Relaxed surfaces of SbAsGa2 (Pna21)

Miller indices refer to the conventional cell with roughly a = 7.2 Å, b = 8.3 Å, c = 6.8 Å. A slab's termination, or an adsorbate's site, needn't be the most stable one. Unless it was free, the lattice is the bulk crystal's, which may come from another functional.

A (100) slab (8 As, 16 Ga and 8 Sb atoms), relaxed in r2SCAN+rVV10:
32
Lattice="6.8313 0 0 0 8.2782 0 0 0 26.4126" pbc="T T F"
Sb 3.29 5.156 6.888
As 3.346 1.044 7.056
Ga 5.7 5.278 7.72
Ga 5.576 0.945 7.823
Ga 2.618 7.32 8.273
Ga 2.808 3.023 8.419
Sb 0.11 3.095 8.435
As 0.076 7.266 8.402
As 3.457 3.096 10.815
Sb 3.448 7.243 10.78
Ga 6.093 7.163 10.763
Ga 5.921 3.19 10.915
Ga 2.516 5.071 11.907
As 0.05 5.18 11.981
Sb 0.054 1.029 12.062
Ga 2.698 1.127 12.083
Ga 6.114 5.266 14.33
As 3.466 1.041 14.431
Sb 3.469 5.168 14.35
Ga 5.932 0.932 14.505
Ga 2.505 7.329 15.498
Ga 2.677 3.024 15.65
Sb 0.033 3.104 15.633
As 0.041 7.236 15.598
As 3.492 3.127 18.01
Sb 3.525 7.234 17.978
Ga 6.224 7.162 17.993
Ga 6.034 3.181 18.139
Ga 2.161 5.084 18.589
Ga 2.284 1.139 18.693
As 6.762 5.183 19.357
Sb 6.706 1.017 19.525

A (010) slab (8 As, 16 Ga and 8 Sb atoms), relaxed in r2SCAN+rVV10:
32
Lattice="6.8313 0 0 0 7.1583 0 0 0 28.9571" pbc="T T F"
As 6.828 4.024 7.044
Sb 3.381 6.682 6.978
Ga 5.817 6.102 7.661
Ga 2.252 4.466 7.765
Ga 5.929 3.106 9.139
Ga 2.706 0.627 9.302
Sb 0.05 0.653 9.322
As 3.456 2.999 9.293
Ga 2.682 4.262 11.287
As 3.454 6.601 11.339
Sb 0.033 4.187 11.369
Ga 5.921 6.642 11.49
Ga 2.499 0.513 13.327
Sb 3.452 2.96 13.445
As 0.037 0.56 13.469
Ga 6.093 2.888 13.525
Ga 6.093 6.467 15.432
As 0.037 4.139 15.488
Sb 3.452 6.539 15.512
Ga 2.499 4.092 15.63
Ga 5.921 3.062 17.467
Sb 0.033 0.608 17.588
As 3.454 3.021 17.618
Ga 2.682 0.683 17.671
Sb 0.05 4.232 19.635
Ga 2.706 4.206 19.655
As 3.456 6.578 19.664
Ga 5.929 6.685 19.818
Ga 2.252 0.887 21.192
Ga 5.817 2.522 21.297
As 6.828 0.445 21.913
Sb 3.381 3.103 21.979

A (120) slab (12 As, 24 Ga and 12 Sb atoms), relaxed in r2SCAN+rVV10:
48
Lattice="6.8313 0 0 0 16.5376 0 0 0 22.8835" pbc="T T F"
Sb 6.718 4.118 6.945
Sb 6.745 8.291 6.913
As 6.788 12.396 7.019
As 6.759 16.49 7.048
Ga 2.176 16.51 7.73
Ga 2.296 4.286 7.776
Ga 2.173 12.274 7.836
Ga 2.295 8.31 7.878
Ga 6.033 10.435 8.298
Ga 6.236 14.429 8.287
Ga 6.241 1.946 8.402
Sb 3.545 2.071 8.421
Ga 6.044 6.22 8.424
As 3.506 6.277 8.444
As 3.496 10.348 8.493
Sb 3.542 14.411 8.475
Ga 2.527 6.195 10.744
As 0.076 2.039 10.788
As 0.055 6.161 10.754
Sb 0.042 10.334 10.813
Ga 2.543 1.933 10.905
Ga 2.693 10.469 10.869
Sb 0.066 14.483 10.855
Ga 2.71 14.483 11.029
Ga 6.126 4.108 11.854
Ga 5.958 0.12 11.978
Sb 3.482 4.108 12.029
Ga 6.109 8.121 12.014
As 3.492 0.014 12.096
Sb 3.457 8.257 12.07
As 3.471 12.43 12.129
Ga 5.943 12.396 12.139
Sb 0.126 4.18 14.408
As 0.081 8.243 14.391
As 0.091 12.314 14.44
Ga 2.825 0.107 14.481
Ga 2.629 12.37 14.459
Sb 0.13 16.519 14.462
Ga 2.82 4.162 14.596
Ga 2.618 8.156 14.585
Ga 5.588 6.317 15.047
Ga 5.71 10.281 15.006
Ga 5.711 14.305 15.107
Ga 5.592 2.081 15.154
As 3.343 2.101 15.835
As 3.373 6.195 15.864
Sb 3.302 14.473 15.939
Sb 3.33 10.3 15.97

A (110) slab (8 As, 16 Ga and 8 Sb atoms), relaxed in r2SCAN+rVV10 with the first 12 atoms held:
32
Lattice="6.8313 0 0 0 10.9439 0 0 0 24.1895" pbc="T T F"
As 3.417 2.739 10.324
Ga 5.882 2.842 10.279
Ga 2.466 8.995 11.066
As 0.002 8.936 11.162
Ga 6.056 6.632 11.499
Sb 3.418 6.608 11.635
Sb 0.002 1.935 12.559
Ga 2.64 2.072 12.555
Ga 6.056 10.394 12.977
Sb 3.418 10.532 12.973
Sb 0.002 5.859 13.897
Ga 2.64 5.835 14.033
Sb 6.729 8.369 6.889
Sb 3.335 5.645 7.318
Ga 2.328 8.022 7.709
Ga 5.768 6.242 8.004
Sb 6.685 1.334 8.237
As 3.461 9.802 8.928
Ga 5.989 9.83 9.002
Ga 2.267 0.981 9.064
As 0.02 5.049 9.817
Ga 2.515 4.984 9.751
As 3.422 3.526 14.391
Ga 5.909 3.437 14.524
Ga 5.541 7.693 15.233
As 0.032 9.725 15.245
Ga 2.561 9.58 15.307
As 3.303 7.309 15.905
Ga 2.223 2.258 16.103
Ga 5.754 0.63 16.402
As 6.785 2.777 16.728
Sb 3.343 0.241 17.3

A (210) slab (16 As, 32 Ga and 16 Sb atoms), relaxed in r2SCAN+rVV10 with the first 24 atoms held:
64
Lattice="6.8313 0 0 0 18.0376 0 0 0 26.807" pbc="T T F"
As 3.417 14.02 11.249
Ga 5.882 13.935 11.323
Sb 0.002 16.383 11.497
Ga 2.64 16.319 11.619
Ga 6.056 2.947 11.981
Sb 3.418 3.08 12.018
Sb 0.002 5.443 12.328
Ga 2.64 5.575 12.365
Ga 6.056 10.241 12.727
Sb 3.418 10.177 12.849
Ga 2.466 12.625 13.023
As 0.002 12.54 13.097
As 3.417 17.32 13.722
Ga 5.882 17.431 13.71
Ga 2.466 1.53 13.921
As 0.002 1.642 13.909
As 3.417 6.422 14.535
Ga 5.882 6.337 14.608
Sb 0.002 8.784 14.782
Ga 2.64 8.721 14.904
Ga 6.056 13.386 15.266
Sb 3.418 13.519 15.304
Sb 0.002 15.882 15.613
Ga 2.64 16.014 15.65
As 3.359 14.389 7.011
As 6.795 16.937 7.199
Ga 5.609 14.893 7.657
As 3.379 3.553 7.786
Ga 2.212 16.328 7.814
Sb 6.785 6.096 7.958
Sb 3.269 10.556 8.397
Ga 5.658 3.817 8.52
Ga 2.38 5.52 8.738
Sb 0.064 13.04 9.01
Ga 2.758 13.097 9.038
Ga 5.695 10.741 9.202
Ga 6.08 17.799 9.387
Sb 3.425 17.842 9.571
Ga 2.481 2.277 9.687
As 0.007 2.094 9.788
Ga 5.901 6.909 10.333
As 3.415 6.924 10.44
Ga 2.514 9.234 10.549
As 0.015 9.184 10.642
Ga 6.104 2.543 16.109
Sb 3.44 2.612 16.122
As 0.012 4.915 16.377
Ga 2.488 5.082 16.394
As 3.433 9.769 16.991
Ga 5.92 9.758 17.068
As 0.005 12.054 17.193
Ga 2.493 12.045 17.302
Ga 2.287 0.892 17.697
As 3.463 16.822 17.854
Ga 5.992 16.825 17.934
Ga 5.791 6.24 18.117
Sb 6.685 1.31 18.386
Ga 2.38 8.088 18.378
Sb 3.345 5.725 18.825
Ga 5.786 13.473 18.878
Ga 2.217 15.124 19.101
Sb 6.766 8.41 19.189
Sb 3.373 12.864 19.674
As 6.782 15.441 19.824

A (320) slab (20 As, 40 Ga and 20 Sb atoms), relaxed in r2SCAN+rVV10:
80
Lattice="6.8313 0 0 0 28.6657 0 0 0 22.819" pbc="T T F"
Sb 3.398 0.267 7.027
As 0 10.248 7.011
Sb 0.01 17.526 7.005
Sb 3.415 21.919 7.026
As 6.82 3.004 7.106
As 3.41 7.683 7.096
As 3.429 14.974 7.109
Sb 6.822 24.621 7.105
Ga 2.256 9.712 7.642
Ga 5.812 0.919 7.712
Ga 2.263 2.518 7.661
Ga 5.675 8.242 7.669
Ga 5.71 15.321 7.8
Ga 5.846 22.338 7.842
Ga 2.423 17.016 7.863
Ga 2.428 24.171 7.887
Ga 6.132 11.363 9.091
Ga 2.532 13.911 9.14
Sb 3.491 4.19 9.239
Sb 0.065 6.517 9.221
Sb 3.478 11.438 9.179
As 0.06 13.723 9.219
Ga 6.131 3.971 9.256
Ga 2.708 6.744 9.264
Ga 5.962 18.56 9.29
Ga 2.552 20.841 9.287
As 3.479 18.558 9.429
As 0.072 20.845 9.428
Sb 0.081 27.98 9.446
Ga 2.737 28.004 9.427
Ga 5.965 25.503 9.46
As 3.491 25.64 9.502
Ga 2.545 2.857 11.332
Ga 6.121 14.772 11.325
As 3.487 0.582 11.434
As 0.072 2.971 11.385
Ga 5.955 7.743 11.365
As 3.478 7.817 11.355
Sb 0.058 10.209 11.35
Ga 2.71 10.166 11.378
Sb 3.468 14.916 11.396
Sb 0.053 17.304 11.423
Ga 6.125 22.054 11.441
Ga 5.961 0.696 11.487
Ga 2.706 17.447 11.494
Sb 3.473 22.01 11.469
As 0.063 24.402 11.464
Ga 2.539 24.477 11.454
As 0.075 6.579 13.317
Sb 3.497 4.239 13.373
Ga 6.153 4.215 13.392
Ga 2.55 6.716 13.359
As 3.488 11.374 13.391
As 0.063 13.661 13.39
Ga 5.968 11.378 13.532
Ga 2.547 13.659 13.529
As 3.475 18.496 13.6
Sb 0.062 20.781 13.64
Ga 6.124 25.475 13.555
Sb 3.481 25.702 13.598
Sb 0.075 28.03 13.58
Ga 2.715 28.248 13.563
Ga 5.948 18.308 13.679
Ga 2.716 20.856 13.728
Ga 5.843 8.048 14.932
Ga 2.431 9.881 14.977
Ga 5.839 15.203 14.956
Ga 2.294 16.898 15.019
Ga 2.396 2.634 15.107
Ga 2.26 23.977 15.15
Ga 5.678 1.035 15.158
Ga 5.672 22.507 15.177
As 3.404 0.549 15.713
Sb 3.406 7.598 15.714
As 0.013 17.245 15.71
As 6.825 24.536 15.723
Sb 6.814 3.286 15.792
Sb 6.83 10.3 15.793
Sb 3.425 14.693 15.814
As 3.416 21.971 15.808

A (110) slab (16 As, 32 Ga and 16 Sb atoms), relaxed in r2SCAN+rVV10:
64
Lattice="6.8313 0 0 0 21.8879 0 0 0 25.5321" pbc="T T F"
Sb 6.792 19.255 6.868
Sb 3.404 16.584 7.304
Ga 2.389 18.954 7.718
Ga 5.84 17.145 8.02
Sb 6.753 1.271 8.151
Sb 0.014 12.153 8.19
As 3.44 9.69 8.822
As 3.516 20.727 8.955
Ga 6.041 20.736 8.958
Ga 2.307 0.953 9.056
Ga 2.432 11.847 9.13
Ga 5.72 10.162 9.443
As 6.798 5.111 9.57
Ga 2.544 15.904 9.713
As 0.064 15.946 9.841
Ga 6.052 2.84 10.162
Ga 5.955 13.678 10.176
As 3.509 2.708 10.273
Ga 2.201 4.757 10.285
As 3.473 13.697 10.329
Ga 2.543 9.039 11.021
As 0.058 19.872 11.117
Ga 2.529 19.934 11.111
As 0.063 8.887 11.167
Ga 6.147 6.519 11.458
Ga 6.125 17.567 11.544
Sb 3.485 6.615 11.598
Sb 3.478 17.523 11.584
Sb 0.04 1.953 12.515
Sb 0.065 12.88 12.521
Ga 2.697 2.074 12.556
Ga 2.718 13.019 12.592
Ga 6.133 21.335 12.94
Ga 6.112 10.393 12.976
Sb 3.455 10.514 13.017
Sb 3.48 21.475 13.011
Sb 0.069 5.851 13.935
Sb 0.063 16.832 13.949
Ga 2.709 16.788 13.988
Ga 2.731 5.948 14.074
As 3.479 3.58 14.365
Ga 5.945 14.421 14.421
As 3.473 14.483 14.415
Ga 5.958 3.428 14.511
Ga 5.616 7.71 15.247
As 0.058 20.658 15.203
As 0.093 9.759 15.259
Ga 2.636 9.627 15.37
Ga 2.539 20.677 15.356
As 3.479 18.409 15.691
Ga 5.96 18.451 15.819
As 3.383 7.356 15.962
Ga 2.304 2.305 16.089
Ga 5.848 0.62 16.402
Ga 5.723 11.514 16.476
As 0.1 13.628 16.577
Ga 2.625 13.619 16.574
As 0.024 2.776 16.71
Sb 3.43 0.314 17.342
Sb 3.337 11.196 17.381
Ga 2.424 17.21 17.512
Ga 5.804 15.4 17.814
Sb 6.819 17.771 18.228
Sb 3.377 15.1 18.664

A (210) slab (32 As, 64 Ga and 32 Sb atoms), relaxed in r2SCAN+rVV10:
128
Lattice="6.8313 0 0 0 36.0752 0 0 0 27.6311" pbc="T T F"
As 3.408 32.456 7.013
As 0.012 35.003 7.239
Ga 5.656 32.954 7.675
As 3.432 3.534 7.836
As 3.406 21.579 7.774
Ga 2.261 34.387 7.837
Sb 6.825 24.153 7.947
Sb 0.008 6.067 7.973
Sb 3.401 10.51 8.41
Sb 3.321 28.602 8.367
Ga 5.668 21.894 8.514
Ga 5.708 3.804 8.582
Sb 6.807 13.189 8.743
Ga 2.409 23.536 8.735
Ga 2.425 5.495 8.785
Sb 0.108 31.1 9.027
Ga 2.8 31.138 9.019
Ga 5.839 10.836 9.246
Sb 3.315 17.675 9.163
Ga 5.729 28.803 9.225
Ga 6.131 35.857 9.43
Ga 2.417 12.682 9.477
Sb 3.477 35.895 9.594
Ga 2.608 20.188 9.656
Ga 2.526 2.285 9.75
As 0.081 20.212 9.783
As 0.053 2.101 9.878
Ga 5.736 18.099 9.897
Ga 5.948 6.908 10.332
Ga 5.933 24.97 10.313
As 3.448 24.959 10.421
As 3.468 6.883 10.493
Ga 2.541 9.172 10.529
Ga 2.532 27.258 10.493
As 0.061 9.172 10.658
As 0.042 27.237 10.666
Ga 5.939 13.881 11.154
As 3.465 14.027 11.207
As 3.468 32.045 11.232
Ga 5.937 32.008 11.345
Sb 0.059 16.352 11.444
Ga 2.722 16.4 11.41
Sb 0.054 34.459 11.545
Ga 2.699 34.361 11.625
Ga 6.103 21.037 11.998
Sb 3.456 21.119 11.981
Ga 6.107 2.942 12.086
Sb 3.461 3.085 12.084
Sb 0.051 5.453 12.339
Sb 0.045 23.529 12.321
Ga 2.692 23.624 12.363
Ga 2.694 5.586 12.461
Sb 3.467 10.178 12.785
Ga 6.114 10.201 12.767
Sb 3.446 28.21 12.777
Ga 6.089 28.257 12.784
As 0.049 12.531 13.001
Ga 2.519 12.63 13.015
Ga 2.518 30.657 13.014
As 0.052 30.569 13.091
As 3.461 17.311 13.597
Ga 5.924 17.43 13.661
As 3.471 35.359 13.746
Ga 5.936 35.479 13.767
Ga 2.52 19.558 13.864
As 0.055 19.677 13.885
Ga 2.508 1.532 13.97
As 0.045 1.65 14.034
As 3.467 24.468 14.54
Ga 5.935 6.332 14.616
As 3.465 6.431 14.63
Ga 5.934 24.38 14.617
Sb 0.052 8.783 14.846
Ga 2.674 26.78 14.847
Ga 2.698 8.761 14.864
Sb 0.031 26.827 14.854
Ga 6.11 13.376 15.17
Sb 3.466 13.509 15.292
Ga 6.107 31.413 15.268
Sb 3.461 31.508 15.31
Sb 0.045 15.877 15.547
Ga 2.692 16.02 15.545
Sb 0.041 33.918 15.65
Ga 2.688 34 15.633
Ga 6.115 20.676 16.006
Sb 3.47 20.578 16.086
Sb 3.475 2.61 16.187
Ga 6.138 2.561 16.221
Ga 2.522 23.029 16.286
As 0.049 4.935 16.424
As 0.053 22.992 16.399
Ga 2.523 5.081 16.477
As 3.477 9.789 16.973
As 3.457 27.8 16.965
Ga 5.957 9.79 17.103
As 0.052 12.079 17.138
Ga 5.947 27.779 17.138
As 0.033 30.078 17.21
Ga 2.533 12.053 17.299
Ga 2.518 30.067 17.318
Ga 2.321 0.863 17.734
As 3.469 16.861 17.753
As 3.496 34.825 17.848
Ga 5.941 16.677 17.881
Sb 0.061 19.142 18.037
Ga 6.024 34.848 17.975
Ga 5.833 6.28 18.154
Ga 2.716 19.18 18.202
Ga 2.423 8.126 18.385
Ga 2.313 26.233 18.406
Sb 6.731 1.286 18.468
Sb 3.524 23.936 18.604
Ga 6.215 23.899 18.612
Ga 5.84 13.467 18.846
Sb 3.391 5.772 18.888
Ga 5.824 31.5 18.896
Ga 2.292 15.157 19.049
Ga 2.253 33.143 19.117
Sb 6.816 8.451 19.221
Sb 6.737 26.435 19.264
Sb 3.424 12.895 19.658
Sb 3.41 30.883 19.684
As 0.016 15.427 19.796
Ga 5.677 20.649 19.794
As 6.821 33.457 19.858
Ga 2.241 22.083 19.956
As 3.427 20.034 20.392
As 6.824 22.581 20.618
